Relaxed structures: amorphous Fe43Co37Ta20

A learned potential made each cell by melting and quenching, and DFT then relaxed it at 0 K.

A cell of the glass, with its volume free (Co36Fe42Ta20), relaxed in r2SCAN:
98
Lattice="10.7657 0 0 0 10.7657 0 0 0 10.7657" pbc="T T T"
Fe 9.976 10.147 0.15
Fe 9.726 5.846 0.368
Co 7.609 0.988 0.529
Co 0.444 7.772 0.577
Co 3.175 1.391 0.719
Ta 1.792 5.629 0.741
Ta 7.369 9.093 0.67
Fe 1.903 9.608 0.727
Ta 4.462 8.093 0.806
Co 9.895 1.906 0.875
Fe 1.347 2.934 1.188
Co 8.954 7.518 1.721
Fe 0.85 0.631 1.781
Co 3.543 3.725 1.762
Fe 10.135 4.031 1.755
Co 5.244 1.746 1.953
Fe 5.811 4.461 2.149
Fe 8.102 5.363 2.287
Ta 7.7 2.625 2.434
Fe 3.909 5.999 2.365
Co 6.585 7.426 2.378
Co 10.538 9.154 2.378
Co 9.051 0.261 2.459
Fe 1.99 7.893 2.536
Ta 3.597 10.368 2.62
Co 10.673 6.357 2.818
Ta 6.532 10.466 2.928
Fe 1.362 4.513 3.133
Ta 2.46 2.083 3.443
Fe 10.498 2.127 3.445
Co 4.434 8.007 3.42
Co 8.459 8.852 3.56
Fe 1.146 10.312 3.812
Fe 9.533 4.336 4.041
Fe 5.849 5.973 4.029
Fe 3.833 4.318 4.204
Ta 5.26 1.898 4.3
Fe 2.331 6.324 4.384
Fe 8.521 6.674 4.5
Co 7.873 1.73 4.619
Fe 7.166 4.143 4.648
Fe 0.074 8.072 4.621
Co 6.5 8.269 4.657
Fe 2.598 8.663 4.833
Co 4.794 9.762 4.958
Ta 9.566 10.694 4.954
Fe 2.881 0.28 5.222
Fe 1.178 3.589 5.396
Fe 0.154 5.788 5.365
Co 0.834 1.282 5.662
Fe 4.327 7.116 5.708
Fe 9.473 2.831 5.842
Fe 6.772 10.685 5.808
Fe 3.477 2.725 6.177
Fe 5.224 4.735 6.169
Fe 8.292 8.851 6.175
Co 6.771 6.505 6.277
Co 0.972 9.524 6.305
Co 2.762 5.079 6.508
Fe 8.556 5.076 6.517
Co 4.564 0.791 6.581
Ta 6.466 2.606 6.834
Fe 1.793 7.148 6.953
Co 5.979 8.715 6.982
Co 8.376 1.007 7.155
Ta 9.858 7.401 7.285
Ta 3.543 9.168 7.311
Fe 0.183 4.755 7.54
Fe 2.113 0.603 7.575
Fe 10.748 2.232 7.753
Fe 10.297 10.651 7.785
Co 2.075 3.072 7.997
Co 8.723 3.315 8.145
Co 5.826 0.067 8.21
Co 4.381 3.952 8.301
Ta 4.764 6.568 8.287
Co 7.363 7.248 8.37
Fe 6.685 4.688 8.517
Ta 7.98 9.741 8.75
Co 3.973 1.633 8.851
Fe 2.389 5.335 8.852
Co 8.97 5.576 8.936
Ta 0.936 9.056 9.003
Fe 6.951 1.815 9.184
Fe 0.451 6.519 9.293
Co 5.439 8.752 9.387
Co 9.31 1.32 9.486
Co 2.877 7.634 9.601
Fe 3.22 10.172 9.603
Ta 1.151 1.167 9.921
Fe 0.192 3.881 9.862
Co 9.216 7.874 9.962
Co 2.813 3.419 10.185
Ta 8.271 3.669 10.611
Ta 5.344 3.181 10.684
Co 4.286 5.507 10.651
Ta 6.811 6.272 10.748
Ta 5.32 0.149 10.757

A cell of the glass, with its volume free (Co38Fe44Ta20), relaxed in r2SCAN:
102
Lattice="10.8989 0 0 0 10.8989 0 0 0 10.8989" pbc="T T T"
Fe 8.334 2.545 0.238
Ta 3.459 4.256 0.174
Co 4.336 9.867 0.209
Ta 1.808 8.611 0.297
Fe 5.85 2.914 0.632
Co 10.468 9.787 0.736
Co 6.683 0.362 0.844
Fe 3.743 7.067 0.823
Ta 9.764 5.162 0.979
Fe 2.34 0.254 1.085
Fe 1.375 6.123 1.085
Fe 8.197 9.33 1.435
Co 5.422 5.632 1.46
Fe 7.711 6.777 1.519
Co 1.005 3.715 1.611
Co 8.873 0.816 1.775
Fe 10.296 7.657 1.82
Co 3.132 2.462 1.944
Ta 5.884 8.627 1.955
Fe 7.404 4.336 2.052
Ta 0.338 1.343 2.25
Ta 4.87 0.745 2.365
Co 3.005 5.149 2.449
Fe 3.376 9.301 2.356
Co 7.117 2.08 2.657
Co 1.015 9.693 2.656
Fe 9.453 3.303 2.781
Fe 1.875 7.481 2.922
Fe 9.665 10.056 3.217
Ta 5.048 3.936 3.392
Co 9.008 5.793 3.426
Co 6.564 6.187 3.542
Fe 8.223 8.027 3.523
Ta 0.569 5.316 3.614
Fe 7.165 10.425 3.628
Fe 2.479 0.529 3.659
Ta 4.267 7.063 3.665
Co 2.441 3.379 4.022
Fe 10.725 8.112 4.204
Co 0.391 2.605 4.347
Co 4.675 9.928 4.25
Ta 9.008 1.394 4.546
Fe 7.431 3.925 4.523
Co 4.059 1.883 4.573
Fe 2.275 9.216 4.737
Fe 0.409 -0.001 4.842
Fe 6.327 1.724 4.91
Co 3.103 5.426 4.9
Fe 6.226 8.29 4.96
Co 9.633 4.104 5.112
Fe 1.641 7.073 5.623
Ta 7.767 6.357 5.742
Co 10.235 6.446 5.729
Fe 8.621 9.202 5.66
Co 5.23 6.075 6.047
Fe 3.832 0.243 6.142
Fe 1.86 1.728 6.088
Co 1.202 4.452 6.076
Ta 3.878 3.642 6.42
Co 5.941 10.157 6.351
Co 7.79 0.375 6.535
Ta 3.9 8.342 6.523
Fe 0.097 8.808 6.513
Co 10.182 0.194 6.827
Fe 10.681 2.698 6.762
Fe 6.417 4.124 6.773
Fe 8.207 2.54 6.876
Co 5.642 1.756 7.16
Co 1.908 10.326 7.19
Fe 9.142 4.732 7.261
Co 2.975 6.04 7.285
Fe 9.205 7.548 7.702
Ta 6.453 8.186 7.818
Ta 0.507 6 7.996
Fe 3.282 1.563 8.236
Fe 2.036 3.709 8.33
Co 7.285 5.984 8.281
Co 8.295 9.755 8.268
Fe 0.855 1.236 8.416
Co 1.848 8.213 8.355
Fe 4.699 10.361 8.403
Co 9.14 1.192 8.661
Ta 4.888 5.607 8.766
Fe 4.964 3.104 9.045
Fe 7.41 3.479 8.982
Ta 10.729 9.654 9.029
Ta 6.686 1.006 9.264
Ta 10.235 3.249 9.267
Fe 3.97 8.225 9.326
Co 9.27 5.49 9.484
Fe 2.384 10.623 9.628
Fe 2.508 6.333 9.686
Co 6.402 9.49 10.106
Co 0.906 4.743 10.239
Co 0.014 7.209 10.177
Ta 8.482 7.854 10.238
Co 5.938 7.191 10.435
Co 1.796 2.249 10.537
Co 8.608 10.677 10.45
Fe 10.648 1.033 10.643
Fe 4.146 1.364 10.647
Fe 7.136 5.155 10.639

A cell of the glass, with its volume free (Co36Fe42Ta20), relaxed in r2SCAN:
98
Lattice="10.7684 0 0 0 10.7684 0 0 0 10.7684" pbc="T T T"
Ta 3.063 1.065 0.043
Fe 8.637 2.811 0.167
Fe 3.741 9.135 0.265
Co 2.674 5.436 0.468
Co 5.525 10.756 0.468
Ta 8.079 0.285 0.562
Ta 0.249 1.484 0.628
Fe 1.612 7.592 0.635
Fe 0.015 4.236 0.907
Co 5.114 7.269 0.994
Co 9.922 9.519 1.29
Fe 1.611 9.884 1.334
Ta 9.751 6.921 1.386
Fe 2.321 3.294 1.505
Fe 7.187 5.764 1.679
Ta 7.035 8.641 1.874
Fe 4.47 2.043 2.014
Ta 4.687 4.788 2.091
Ta 6.988 2.697 2.188
Co 3.881 10.45 2.197
Co 9.364 2.163 2.273
Co 6.07 0.268 2.743
Fe 2.175 1.177 2.707
Ta 1.45 5.524 2.738
Ta 3.404 7.763 2.669
Co 0.841 8.201 2.903
Fe 8.352 0.177 3.1
Fe 0.048 0.152 3.232
Co 0.552 2.915 3.187
Ta 9.165 4.566 3.223
Co 5.728 7.158 3.443
Fe 9.443 8.847 3.529
Fe 8.074 6.957 3.659
Fe 2.985 3.21 3.752
Co 2.266 9.847 3.908
Fe 6.567 5.03 3.976
Fe 10.395 6.62 4.226
Fe 4.764 9.504 4.178
Fe 3.876 5.385 4.361
Ta 5.369 2.91 4.505
Co 9.088 2.069 4.574
Co 3.846 0.848 4.702
Co 6.779 0.87 4.854
Co 2.177 7.218 4.935
Co 1.56 4.509 5.025
Ta 7.245 9.09 4.996
Co 0.512 9.018 5.231
Ta 1.158 1.679 5.31
Fe 9.56 10.739 5.389
Co 10.173 3.972 5.458
Ta 4.826 7.461 5.745
Ta 7.997 5.964 5.944
Co 9.264 8.026 5.927
Fe 7.704 3.342 6.063
Co 3.44 3.107 6.177
Fe 2.792 9.365 6.171
Fe 5.53 4.756 6.304
Co 3.139 5.418 6.538
Ta 0.388 6.127 6.525
Fe 5.37 10.305 6.459
Fe 7.761 1.03 6.899
Fe 3.002 0.821 7.07
Co 5.537 1.928 7.089
Co 9.943 2.048 7.099
Co 0.673 10.638 7.088
Fe 1.308 3.556 7.451
Co 9.518 4.594 7.647
Fe 2.645 7.302 7.627
Fe 6.981 8.074 7.684
Fe 0.498 8.328 7.663
Ta 9.119 9.716 7.729
Fe 5.114 6.514 8.079
Co 4.562 8.802 8.12
Fe 9.149 6.939 8.302
Co 5.392 3.935 8.434
Fe 7.248 5.378 8.399
Co 7.883 3.089 8.531
Co 3.539 2.457 8.598
Co 1.121 1.457 8.707
Fe 6.812 10.447 8.697
Fe 3.205 4.938 8.764
Fe 4.483 0.154 8.853
Ta 2.164 9.575 9.031
Fe 9.126 1.121 9.144
Fe 10.321 3.26 9.299
Ta 0.723 5.797 9.434
Co 3.416 7.21 9.796
Co 10.729 10.343 9.821
Ta 6.009 1.946 9.908
Co 10.602 8.031 9.94
Fe 1.783 3.36 10.018
Fe 5.915 8.702 10.042
Fe 8.446 8.799 10.064
Co 9.068 5.167 10.206
Fe 5.128 5.629 10.257
Co 7.308 6.83 10.324
Co 4.18 3.494 10.683
Fe 6.838 4.21 10.701

A cell of the glass, with its volume free (Co38Fe44Ta20), relaxed in r2SCAN:
102
Lattice="10.9012 0 0 0 10.9012 0 0 0 10.9012" pbc="T T T"
Fe 7.857 2.093 0.136
Ta 6.285 8.628 0.189
Co 5.043 6.414 0.336
Co 9.926 3.721 0.39
Ta 0.248 0.947 0.464
Ta 5.515 3.826 0.553
Co 2.807 2.835 0.763
Fe 7.305 6.145 0.759
Co 3.259 0.349 0.944
Fe 1.1 4.985 0.923
Ta 8.436 10.547 0.925
Co 3.741 8.547 1.26
Fe 5.838 0.365 1.379
Fe 9.893 6.194 1.433
Fe 10.546 8.999 1.416
Fe 8.066 4.082 1.719
Co 1.4 7.471 1.881
Co 0.653 2.999 2.096
Ta 3.429 5.694 2.12
Fe 8.23 8.079 2.062
Fe 1.852 9.885 2.13
Co 9.353 2.148 2.19
Fe 4.498 2.269 2.488
Fe 2.179 1.399 2.649
Co 6.933 2.207 2.555
Fe 5.876 4.807 2.863
Ta 5.707 7.415 2.852
Fe 10.865 0.384 2.961
Co 6.917 9.864 3.031
Fe 4.259 10.343 3.109
Fe 8.055 5.919 3.204
Fe 10.098 4.291 3.445
Co 9.326 9.663 3.448
Co 10.073 7.162 3.539
Fe 2.411 3.737 3.639
Fe 1.186 5.905 3.611
Fe 0.635 8.835 3.901
Ta 3.108 8.168 3.976
Fe 8.857 1.466 4.329
Co 7.68 3.83 4.449
Co 7.9 7.955 4.426
Fe 2.088 10.733 4.401
Ta 6.008 0.842 4.495
Co 3.469 1.676 4.618
Co 5.195 3.402 4.584
Fe 0.666 2.126 4.772
Ta 4.019 5.766 5.013
Co 6.627 5.946 5.182
Fe 8.108 10.257 5.285
Ta 5.705 8.658 5.384
Co 10.763 10.716 5.361
Co 0.895 4.446 5.529
Fe 9.256 6.062 5.49
Fe 9.937 8.517 5.721
Fe 9.575 3.494 5.879
Fe 4.096 10.393 6.033
Co 2.971 3.518 6.102
Ta 1.132 6.807 6.104
Co 1.77 9.199 6.102
Fe 7.375 2.382 6.329
Co 4.85 1.899 6.559
Fe 9.69 1.29 6.749
Co 3.595 7.863 6.707
Fe 5.338 4.188 6.822
Ta 2.187 0.919 6.867
Co 7.69 7.962 6.879
Fe 5.573 6.671 7.219
Ta 6.81 0.002 7.273
Co 10.268 5.112 7.411
Fe 0.811 3.007 7.457
Ta 7.729 5.081 7.498
Co 9.295 9.994 7.457
Fe 3.326 5.629 7.669
Co 0.606 9.775 7.906
Ta 9.854 7.478 8.184
Co 5.529 9.001 8.158
Co 3.061 9.657 8.203
Fe 4.534 0.558 8.368
Co 1.726 7.697 8.398
Ta 3.409 3.084 8.618
Fe 0.157 0.945 8.787
Ta 6.413 2.559 8.753
Ta 9.471 3.055 8.868
Ta 1.112 5.327 8.997
Fe 5.342 5.11 9.124
Co 7.824 9.23 9.096
Co 8.649 0.712 9.206
Co 7.038 6.889 9.261
Fe 4.145 7.514 9.274
Fe 2.413 0.897 9.623
Co 6.453 0.106 9.913
Fe 9.451 5.603 9.907
Fe 10.102 9.805 9.886
Co 1.019 3.088 10.129
Co 7.573 4.353 10.07
Fe 4.31 9.981 10.25
Co 3.27 4.757 10.421
Ta 1.752 9.35 10.438
Co 0.231 7.299 10.512
Fe 4.692 1.645 10.581
Fe 8.855 7.897 10.716
Fe 2.527 6.845 10.802
